Relaxed structures: amorphous Bi53Zr38Nb9 oxide

A learned potential made each cell by melting and quenching, and DFT then relaxed it at 0 K.

A cell of the glass, with its volume free (Bi19Nb3O64Zr14), relaxed in r2SCAN+rVV10:
100
Lattice="11.3415 0 0 0 11.3415 0 0 0 11.3415" pbc="T T T"
O 11.252 0.637 0.379
O 4.553 6.918 0.537
O 8.478 11.055 0.458
Bi 11.184 7.009 0.71
Zr 7.813 1.536 0.805
Bi 3.071 10.406 0.799
O 0.339 3.225 0.86
O 4.508 3.408 0.911
O 9.487 5.698 0.878
O 10.385 8.983 0.933
Zr 6.205 8.174 0.976
O 5.185 9.963 1.046
O 2.54 1.382 1.068
O 2.137 5.552 1.564
Zr 5.916 4.661 1.939
O 2.135 8.8 1.865
O 6.774 6.5 1.975
O 7.39 3.299 2.073
O 6.039 0.953 2.19
Zr 3.309 7.207 2.244
Bi 0.689 1.633 2.277
Zr 4.054 1.917 2.416
O 7.249 9.13 2.577
O 8.808 1.358 2.661
Bi 9.1 10.381 2.806
O 3.649 11.187 2.788
O 11.253 6.141 2.857
O 4.949 8.215 2.937
Bi 9.42 4.993 2.961
O 4.239 5.425 3.057
O 2.408 2.946 3.157
Zr 5.538 10.395 3.278
Zr 1.617 4.954 3.533
O 8.753 6.957 3.497
O 5.27 3.224 3.571
Zr 7.08 1.913 3.787
O 2.235 6.914 3.952
Zr 6.705 7.31 4.014
O 6.644 5.203 4.182
O 0.779 11.193 4.21
O 7.431 11.152 4.156
O 0.022 3.901 4.26
Bi 1.205 8.982 4.423
O 5.127 0.879 4.676
O 9.521 9.467 4.794
Nb 4.739 4.894 4.868
O 5.844 9.233 5.038
O 2.854 4.672 5.255
O 3.061 9.575 5.256
Bi 9.863 7.315 5.358
Bi 2.21 0.746 5.468
O 5.031 6.655 5.527
O 9.347 5.057 5.574
O 7.405 2.379 5.716
O 7.758 7.624 5.747
Bi 7.832 9.905 6.058
Zr 10.948 3.898 6.263
O 1.164 2.582 6.422
O 4.897 3.594 6.374
Zr 4.404 8.692 6.469
O 0.651 8.716 6.593
Bi 5.508 1.467 6.699
O 9.581 0.141 6.792
Bi 7.574 4.553 6.753
O 0.624 5.401 7.031
O 1.24 11.277 7.219
O 9.535 8.502 7.332
Bi 2.753 3.768 7.416
O 9.384 3.262 7.521
O 3.472 1.696 7.624
O 3.203 7.425 7.626
O 4.359 10.442 7.58
Zr 10.819 10.14 7.712
O 6.26 8.583 7.914
Bi 1.128 7.173 8.218
Bi 8.656 1.384 8.26
O 7.974 6.035 8.348
O 6.745 3.301 8.629
Bi 2.411 0.253 8.918
Zr 8.329 7.93 8.895
O 10.478 0.902 9.243
O 9.077 9.971 9.233
Bi 5.688 10.032 9.37
O 4.085 3.891 9.538
O 0.475 9.877 9.494
O 1.491 2.144 9.621
Bi 4.335 6.827 9.628
O 11.051 4.135 9.829
O 2.353 6.1 9.984
O 9.819 7.081 9.997
O 4.006 8.933 10.026
Nb 5.75 3.346 10.186
Bi 8.999 4.975 10.208
Nb 11.114 2.373 10.484
O 6.97 8.325 10.48
O 6.19 1.625 10.793
O 9.083 2.495 10.848
Zr 10.248 10.406 10.855
O 6.574 4.71 11.16
Bi 2.439 4.141 11.261

A cell of the glass, with its volume free (Bi19Nb3O64Zr14), relaxed in r2SCAN+rVV10:
100
Lattice="11.5174 0 0 0 11.5174 0 0 0 11.5174" pbc="T T T"
Bi 10.18 4.149 0.125
O 6.766 2.433 0.342
O 0.149 9.685 0.441
Bi 2.812 9.985 0.41
O 4.121 3.019 0.468
Nb 8.826 7.332 0.478
O 6.977 7.666 0.546
O 4.945 9.31 0.499
Bi 8.047 0.757 0.728
O 0.463 5.19 0.758
O 2.634 7.798 0.936
Bi 4.7 7.139 1.122
O 8.625 5.508 1.166
Bi 2.064 2.852 1.314
O 4.832 0.677 1.353
O 7.302 10.198 1.48
O 1.743 0.713 1.757
O 10.068 2.89 1.845
O 9.526 8.151 1.939
Bi 11.24 11.353 1.888
Bi 5.451 2.6 2.293
Zr 5.536 10.697 2.534
O 7.185 1.041 2.7
O 3.484 10.087 2.674
O 2.994 5.601 2.776
Bi 0.905 6.09 2.953
O 3.317 2.543 3.091
O 5.649 8.612 3.124
O 1.017 3.909 3.174
Zr 7.943 8.932 3.194
O 0.671 10.175 3.35
Bi 7.931 4.904 3.363
O 9.492 10.8 3.365
O 7.927 6.97 3.727
Zr 10.695 3.147 3.772
Bi 2.547 0.061 3.908
O 10.036 5.231 3.908
O 4.841 0.382 4.214
O 11.41 1.3 4.154
O 5.17 4.579 4.158
O 6.964 10.483 4.206
Zr 3.101 4.204 4.346
Bi 3.806 8.104 4.267
Zr 8.301 0.595 4.484
O 8.78 2.591 4.491
O 9.002 8.882 4.905
Zr 10.895 9.92 4.935
O 1.596 5.647 5.046
O 11.307 7.943 5.113
Zr 9.564 6.948 5.31
O 3.425 9.846 5.439
O 2.041 2.778 5.686
O 7.877 5.336 5.654
O 5.171 7.341 5.713
O 11.078 3.397 5.875
Bi 5.412 10.727 5.915
Zr 5.556 5.35 6.012
O 9.577 11.323 6.003
O 0.718 10.984 6.117
Zr 0.506 1.478 6.164
O 7.175 0.744 6.312
O 3.66 4.82 6.33
O 6.293 3.442 6.643
Bi 1.29 4.628 6.846
Bi 8.994 3.85 6.858
O 10.457 5.672 6.995
O 8.884 7.67 7.134
O 4.652 0.703 7.343
Bi 6.826 8.268 7.644
O 10.492 1.644 7.738
Nb 6.026 2.003 7.708
Zr 8.713 0.185 7.822
O 5.909 5.988 8.003
O 1.525 1.463 8.117
O 7.823 10.086 8.503
Bi 2.741 10.89 8.527
O 7.689 1.752 8.597
Zr 9.704 6.694 8.645
O 8.695 4.846 8.87
Bi 3.68 7.292 8.88
O 11.055 8.243 9.052
O 5.244 2.738 9.238
Nb 0.044 1.236 9.296
O 5.455 8.944 9.259
O 1.946 6.04 9.41
O 7.743 7.27 9.533
O 9.918 0.064 9.631
O 0.864 11.043 9.704
Bi 6.676 5.341 9.831
O 2.637 8.962 9.816
O 3.619 0.263 10.217
Zr 10.691 9.759 10.236
O 4.713 6.476 10.565
O 0.087 2.431 10.671
O 10.107 6.531 10.758
Zr 6.722 9.456 10.753
O 6.564 11.493 10.769
Zr 5.048 1.527 10.902
Bi 1.007 7.025 11.002
O 8.882 9.182 10.979

A cell of the glass, with its volume free (Bi19Nb3O62Zr13), relaxed in r2SCAN+rVV10:
97
Lattice="11.465 0 0 0 11.465 0 0 0 11.465" pbc="T T T"
O 0.592 3.768 0.065
O 9.161 4.528 0.075
Zr 7.979 2.67 0.203
Bi 3.401 5.693 0.318
O 3.682 2.211 0.523
O 6.222 1.64 0.606
O 0.002 6.421 0.721
O 0.442 1.127 1.077
O 4.465 10.872 1.155
Zr 1.834 2.748 1.407
Zr 10.672 4.725 1.449
O 7.077 3.939 1.78
O 4.908 6.055 1.836
O 9.956 11.187 1.78
O 9.269 2.665 1.925
Bi 6.999 6.071 1.927
O 8.691 8.687 1.952
Zr 4.678 1.177 2.073
O 2.733 4.315 2.274
Bi 7.78 10.635 2.359
Nb 10.55 1.328 2.617
O 0.171 3.221 2.611
O 6.143 9.024 2.798
O 2.72 1.572 2.883
Bi 3.944 9.318 2.866
O 10.039 5.913 3.05
Bi 10.377 8.139 3.348
O 6.129 1.744 3.417
Zr 7.804 3.034 3.569
O 4.174 11.268 3.797
O 0.398 0.939 3.916
O 9.011 1.055 3.875
Bi 3.537 5.339 3.994
O 1.962 10.006 4.122
O 7.392 5.035 4.221
O 9.615 3.617 4.436
O 7.935 10.214 4.415
Nb 2.254 0.407 4.456
O 8.773 7.564 4.736
O 4.568 8.353 4.661
Zr 6.794 8.499 4.681
O 4.851 3.95 4.927
O 0.636 7.531 5.011
O 1.796 4.716 5.092
Zr 9.232 5.494 5.061
O 10.532 9.87 5.08
Bi 0.152 3.114 5.473
O 7.24 2.938 5.604
Bi 5.337 1.827 5.665
Zr 9.227 11.329 5.666
O 3.003 1.595 5.758
O 6.209 6.888 5.804
Zr 0.9 9.435 5.936
O 10.867 5.052 6.238
O 1.178 11.434 6.155
Zr 6.286 4.93 6.28
O 6.092 9.466 6.331
O 9.998 1.595 6.506
O 3.651 6.379 6.476
Bi 1.237 6.189 6.552
Nb 4.416 8.102 6.608
O 7.433 0.495 6.656
O 2.847 9.03 6.666
O 8.23 4.975 6.901
O 9.013 10.08 7.447
Bi 8.286 2.432 7.519
O 5.467 3.306 7.471
O 1.176 3.115 7.607
O 0.256 8.655 7.699
Bi 9.646 8.082 7.786
Bi 2.097 1.215 8.036
Bi 6.876 10.318 8.114
O 5.742 5.884 8.25
Bi 3.772 4.56 8.391
O 4.888 8.663 8.43
O 7.602 8.223 8.917
O 9.85 3.427 9.02
O 3.329 2.565 9.231
O 10.835 5.725 9.263
Zr 0.362 3.745 9.457
Bi 8.706 5.168 9.476
O 5.045 0.446 9.635
O 1.823 5.274 9.59
O 0.558 1.572 9.676
Zr 5.796 7.28 9.688
O 10.094 8.226 9.937
O 6.997 3.187 10.009
Bi 0.588 7.142 10.268
Zr 5.074 2.34 10.395
O 4.653 4.55 10.467
Bi 4.234 10.165 10.569
O 4.087 7.433 10.731
O 6.096 9.32 10.754
Bi 10.93 0.184 10.896
O 9.124 1.195 10.899
Bi 8.283 8.781 11.075
O 7.3 6.84 11.218

A cell of the glass, with its volume free (Bi18Nb4O63Zr13), relaxed in r2SCAN+rVV10:
98
Lattice="11.4285 0 0 0 11.4285 0 0 0 11.4285" pbc="T T T"
Zr 4.702 10.878 0.118
Zr 7.185 5.59 0.353
O 3.992 8.933 0.526
O 3.328 4.36 0.684
O 8.915 4.376 0.836
O 0.419 5.793 0.845
O 3.419 0.781 0.933
O 8.709 1.406 0.857
O 6.333 3.737 1.011
O 5.575 6.744 1.151
O 8.553 10.178 1.402
Bi 10.875 10.787 1.404
O 8.14 6.751 1.939
O 1.476 10.224 1.922
Zr 7.975 2.81 1.993
Zr 2.004 5.14 1.992
O 2.984 6.968 2.015
O 10.623 8.799 2.244
O 5.072 10.553 2.173
O 0.412 3.551 2.341
Bi 10.332 5.254 2.341
Zr 4.675 8.411 2.435
Zr 3.016 11.357 2.74
Zr 8.61 8.726 2.769
Bi 1.27 8.421 3.248
O 6.588 8.439 3.208
O 10.586 0.32 3.267
O 1.617 1.335 3.292
Bi 4.525 3.047 3.297
O 9.542 2.98 3.283
O 6.864 1.769 3.419
O 7.215 4.466 3.359
Nb 11.384 2.164 3.635
O 0.766 5.994 3.592
O 3.342 9.416 3.644
O 2.836 4.302 3.749
Zr 6.982 6.386 3.851
O 4.223 0.979 4.118
O 4.939 6.745 4.178
Bi 6.179 11.35 4.288
O 8.9 7.208 4.406
O 8.621 10.061 4.35
O 0.401 9.626 4.962
O 0.47 3.316 5.118
O 5.235 3.624 5.184
Bi 7.33 3.261 5.259
Zr 10.121 10.836 5.341
O 10.544 1.403 5.439
Bi 1.498 5.165 5.392
O 2.405 7.579 5.675
O 7.31 5.795 5.807
Nb 4.24 7.179 5.909
O 6.487 1.181 6.038
O 9.737 4.582 6.06
Nb 9.294 6.346 6.126
O 11.174 6.847 6.089
O 5.115 8.608 6.514
Zr 0.784 8.506 6.716
Zr 10.755 2.814 6.927
O 8.937 0.045 7.082
O 10.661 9.732 7.138
Bi 3.78 3.247 7.174
O 4.292 5.811 7.154
O 0.833 3.982 7.646
Bi 4.209 10.649 7.642
O 3.228 1.204 7.723
O 8.917 7.1 7.825
O 2.308 9.504 7.779
O 8.947 2.824 7.893
Bi 7.35 1.172 8.02
O 5.717 3.322 8.082
O 11.422 1.224 8.175
Bi 6.453 5.334 8.452
O 6.428 10.268 8.51
O 0.516 7.733 8.676
Zr 10.17 10.932 8.706
O 3.023 3.394 9.285
Bi 1.733 1.428 9.51
O 10.4 5.155 9.472
O 5.206 7.857 9.484
Bi 1.176 4.839 9.605
Nb 6.805 8.778 9.629
Bi 9.951 7.245 9.731
O 8.992 0.782 9.766
O 8.805 9.626 9.756
O 3.656 10.663 9.751
Bi 1.891 9.112 9.861
O 7.638 4.39 10.003
O 0.36 10.53 9.981
Bi 9.483 3.257 10.193
O 5.333 5.233 10.342
O 7.687 7.067 10.323
O 0.502 3.025 10.399
Bi 4.732 3.205 10.935
O 6.174 0.759 11.043
Bi 3.958 6.808 11.193
O 6.494 9.612 11.234
Zr 7.949 11.269 11.232

A cell of the glass, with its volume free (Bi19Nb3O64Zr14), relaxed in r2SCAN+rVV10:
100
Lattice="11.8926 0 0 0 11.8926 0 0 0 11.8926" pbc="T T T"
Zr 4.992 1.94 0.166
O 6.961 2.22 0.159
O 8.929 5.974 0.188
O 10.786 0.921 0.312
Zr 7.87 3.997 0.301
O 4.201 6.295 0.604
O 5.087 0.011 0.703
Bi 7.037 7.225 0.882
O 0.175 3.86 1.028
Zr 10.773 5.482 0.985
Bi 3.042 8.132 0.958
O 4.895 9.225 0.956
Bi 9.456 11.346 1.205
Zr 2.095 3.149 1.25
O 9.554 3.628 1.266
O 0.469 6.775 1.275
O 6.625 5.104 1.391
O 4.232 3.172 1.523
Zr 10.896 2.236 2.051
O 10.881 10.193 2.182
Nb 4.809 10.747 2.184
O 1.062 1.782 2.434
O 8.436 8.277 2.511
Bi 4.69 5.328 2.575
O 9.616 0.861 2.728
O 3.079 7.053 2.847
O 5.915 7.204 2.773
O 3.152 9.692 2.772
O 2.326 4.392 2.871
O 10.371 5.934 2.968
Bi 1.112 6.188 3.235
O 6.31 10.5 3.163
O 3.898 0.239 3.275
Bi 10.382 8.545 3.431
Bi 1.77 11.428 3.718
O 10.95 3.212 3.85
Bi 7.029 8.496 4.145
Bi 1.118 3.051 4.773
Bi 10.029 4.952 4.876
Bi 3.368 8.43 4.86
O 9.044 9.296 4.94
O 1.305 7.876 5.021
O 2.322 1.103 5.238
Bi 4.358 1.659 5.172
O 8.019 6.744 5.337
O 2.771 10.402 5.425
O 7.769 3.986 5.56
O 0.349 5.04 5.559
O 5.309 5.821 5.634
O 0.4 11.391 5.607
O 3.373 3.527 5.932
O 10.622 7.107 6.036
Nb 7.008 5.404 6.331
O 11.838 2.266 6.505
Bi 10.624 0.159 6.65
Zr 0.604 6.762 6.665
Zr 9.021 8.222 6.788
Bi 5.708 10.546 6.849
O 4.232 0.429 6.902
O 2.728 6.665 6.905
Zr 3.975 5.046 7.075
O 4.42 8.86 7.059
Zr 2.06 11.693 7.056
O 7.18 8.912 7.158
O 10.02 10.003 7.305
O 5.876 4.232 7.692
O 9.872 4.398 7.887
O 7.744 6.401 7.916
O 0.193 11.336 8.137
Zr 11.432 3.237 8.169
O 0.927 8.273 8.167
O 0.575 5.296 8.277
O 2.15 1.326 8.446
Zr 3.052 8.186 8.473
O 2.749 10.341 8.521
O 4.697 6.607 8.602
O 9.904 7.915 8.715
Zr 11.234 9.443 8.812
O 3.221 4.385 8.875
O 5.868 10.694 8.939
O 10.582 1.589 8.993
Bi 6.526 2.786 9.175
Bi 6.293 7.979 9.163
Bi 9.243 5.775 9.436
Zr 2.908 2.55 9.773
O 0.828 3.257 9.819
O 4.692 1.358 9.95
O 2.419 6.713 10.043
O 8.017 3.995 10.149
Nb 1.182 5.237 10.101
O 4.25 8.674 10.082
Bi 4.155 10.938 10.127
Bi 11.874 0.512 10.336
Zr 4.349 5.615 10.518
O 10.973 10.451 10.492
O 5.117 3.694 10.602
O 6.254 6.333 10.707
O 11.43 5.691 10.814
O 2.511 4.421 11.34
O 2.752 1.78 11.676

A cell of the glass, with its volume free (Bi19Nb3O62Zr13), relaxed in r2SCAN+rVV10:
97
Lattice="11.3521 0 0 0 11.3521 0 0 0 11.3521" pbc="T T T"
Nb 8.818 0.728 0.12
Bi 5.449 2.432 0.08
Bi 2.995 4.885 0.25
Bi 6.78 6.068 0.246
O 1.23 3.615 0.312
Bi 10.643 4.75 0.344
O 9.807 2.342 0.414
Bi 9.222 8.379 0.492
O 6.03 8.163 0.633
Zr 6.144 10.471 0.682
Zr 2.961 0.005 0.971
O 7.089 0.935 1.112
O 8.942 6.175 1.129
Zr 1.518 7.97 1.134
O 5.314 4.424 1.222
O 3.566 7.429 1.299
O 1.205 10.039 1.525
O 0.773 6.038 1.567
O 4.334 9.999 1.622
O 4.108 1.791 1.803
O 9.513 0.114 2.091
Bi 11.111 1.738 2.323
O 10.671 3.948 2.321
O 6.461 6.339 2.428
O 2.977 4.342 2.53
O 6.911 9.948 2.607
Bi 5.116 8.239 2.745
O 2.128 0.59 2.803
Zr 4.949 5.026 3.245
O 1.358 8.081 3.237
Zr 1.051 4.795 3.284
Bi 8.401 5.178 3.379
Nb 3.31 2.225 3.522
Zr 1.401 10.09 3.572
Bi 8.049 0.07 3.687
O 3.822 6.504 3.938
O 1.547 2.869 3.976
O 10.252 1.675 4.337
O 4.72 3.318 4.268
O 3.16 9.481 4.292
O 9.325 6.834 4.413
O 8.146 3.314 4.681
O 10.701 4.518 4.679
O 6.521 5.421 4.725
O 3.667 1.021 4.882
O 1.345 5.853 4.962
O 0.346 10.669 5.141
Zr 2.614 7.573 5.172
O 8.645 9.964 5.164
Bi 7.691 8.05 5.503
Nb 9.846 3.004 5.625
Bi 4.696 10.423 5.62
Zr 10.729 6.254 5.882
O 0.612 8.031 6.023
O 4.515 8.14 5.978
Bi 6.783 4.159 6.442
Bi 1.552 1.021 6.501
O 9.229 4.907 6.666
O 2.966 10.56 6.788
O 11.269 2.759 6.936
O 9.307 7.722 6.871
Bi 10.812 9.63 6.871
O 8.63 2.244 7.022
Bi 2.789 4.273 6.972
O 2.778 6.634 7.082
O 4.754 4.998 7.191
O 6.569 8.541 7.494
O 7.029 6.069 7.575
Zr 5.009 7.037 7.71
O 5.54 11.188 7.689
O 2.935 2.132 7.87
O 11.072 6.211 8.034
O 0.722 0.074 8.321
Zr 8.901 6.189 8.427
Zr 1.532 7.012 8.655
O 3.655 8.451 8.688
O 0.638 8.852 8.683
Bi 7.171 10.171 8.666
Bi 9.628 2.553 8.838
Bi 3.75 10.781 8.832
O 2.069 4.819 8.914
O 8.848 4.451 9.471
Bi 1.634 2.56 9.672
O 5.056 6.555 9.821
O 8.031 1.376 9.872
O 8.599 7.472 10.003
O 5.551 9.693 10.02
Zr 0.673 10.297 10.166
O 3.585 3.026 10.514
O 2.178 7.011 10.573
Zr 4.192 8.129 10.705
O 10.3 11.112 10.698
O 1.703 0.678 10.889
O 2.601 9.591 10.916
O 4.699 0.414 11.119
O 7.954 10.203 11.1
O 11.264 8.425 11.217
